Relaxed surfaces of MgNi2P (Pnma)

Miller indices refer to the conventional cell with roughly a = 6.4 Å, b = 6.3 Å, c = 5.0 Å. A slab's termination, or an adsorbate's site, needn't be the most stable one. Unless it was free, the lattice is the bulk crystal's, which may come from another functional.

A (101) slab with Mg6 beyond the crystal's formula (Mg30Ni48P24), relaxed in r2SCAN:
102
Lattice="6.2939 0 0 0 16.226 0 0 0 27.2562" pbc="T T F"
Mg 1.573 4.494 7.388
Mg 4.72 16.046 7.36
Mg 1.573 12.701 7.48
Mg 4.72 3.645 8.132
Mg 4.72 11.942 8.185
Mg 1.573 7.834 8.433
Mg 1.573 15.937 8.384
P 1.573 2.271 8.592
P 1.573 10.391 8.604
Ni 3.464 5.894 8.699
Ni 5.977 5.894 8.699
Ni 3.469 14.133 8.771
Ni 5.972 14.133 8.771
Ni 3.493 1.322 9.332
Ni 5.948 1.322 9.332
P 4.72 7.608 9.381
Ni 3.496 9.495 9.401
Ni 5.945 9.495 9.401
P 1.573 5.538 9.704
P 1.573 13.716 9.791
P 4.72 15.695 9.838
Ni 0.33 3.667 10.017
Ni 2.817 3.667 10.017
Ni 0.33 11.84 10.006
Ni 2.817 11.84 10.006
P 4.72 10.919 10.644
P 4.72 2.77 10.659
Ni 0.326 7.186 10.721
Ni 2.821 7.186 10.721
Ni 0.342 15.302 10.896
Ni 2.805 15.302 10.896
Mg 4.72 5.369 11.049
Mg 1.573 1.507 11.188
Mg 1.573 9.622 11.171
Mg 4.72 13.451 11.187
Mg 4.72 8.599 11.947
Mg 4.72 0.534 12.184
Mg 1.573 4.742 12.233
Mg 1.573 12.901 12.289
Ni 3.49 11.075 12.532
Ni 5.951 11.075 12.532
Ni 3.483 2.934 12.552
Ni 5.957 2.934 12.552
P 1.573 7.328 12.569
P 1.573 15.461 12.751
Ni 3.485 6.387 13.259
Ni 5.956 6.387 13.259
Ni 3.478 14.513 13.417
Ni 5.963 14.513 13.417
P 1.573 2.513 13.625
P 4.72 4.542 13.631
P 1.573 10.635 13.564
P 4.72 12.646 13.692
Ni 0.331 8.768 13.839
Ni 2.816 8.768 13.839
Ni 0.338 0.668 13.997
Ni 2.809 0.668 13.997
P 4.72 7.82 14.505
Ni 0.337 4.121 14.705
Ni 2.81 4.121 14.705
Ni 0.343 12.205 14.724
Ni 2.804 12.205 14.724
P 4.72 15.953 14.688
Mg 4.72 2.313 15.023
Mg 4.72 10.38 14.967
Mg 1.573 6.521 15.072
Mg 1.573 14.682 15.309
Mg 4.72 5.548 16.068
Mg 1.573 9.83 16.069
Mg 4.72 13.659 16.085
Mg 1.573 1.685 16.207
Ni 3.489 7.979 16.36
Ni 5.952 7.979 16.36
Ni 3.473 16.095 16.535
Ni 5.968 16.095 16.535
P 1.573 4.285 16.597
P 1.573 12.362 16.612
Ni 3.477 3.388 17.239
Ni 5.964 3.388 17.239
Ni 3.477 11.441 17.25
Ni 5.964 11.441 17.25
P 1.573 7.586 17.418
P 4.72 9.564 17.465
P 4.72 1.517 17.552
Ni 0.346 5.733 17.925
Ni 2.801 5.733 17.925
Ni 0.349 13.786 17.855
Ni 2.798 13.786 17.855
P 1.573 15.672 17.875
Ni 0.322 9.148 18.485
Ni 2.825 9.148 18.485
Ni 0.317 1.16 18.557
Ni 2.83 1.16 18.557
P 4.72 4.784 18.665
P 4.72 12.89 18.653
Mg 4.72 15.447 18.823
Mg 4.72 7.344 18.873
Mg 1.573 3.41 19.124
Mg 1.573 11.339 19.071
Mg 4.72 10.58 19.776
Mg 4.72 2.561 19.868
Mg 1.573 7.235 19.896
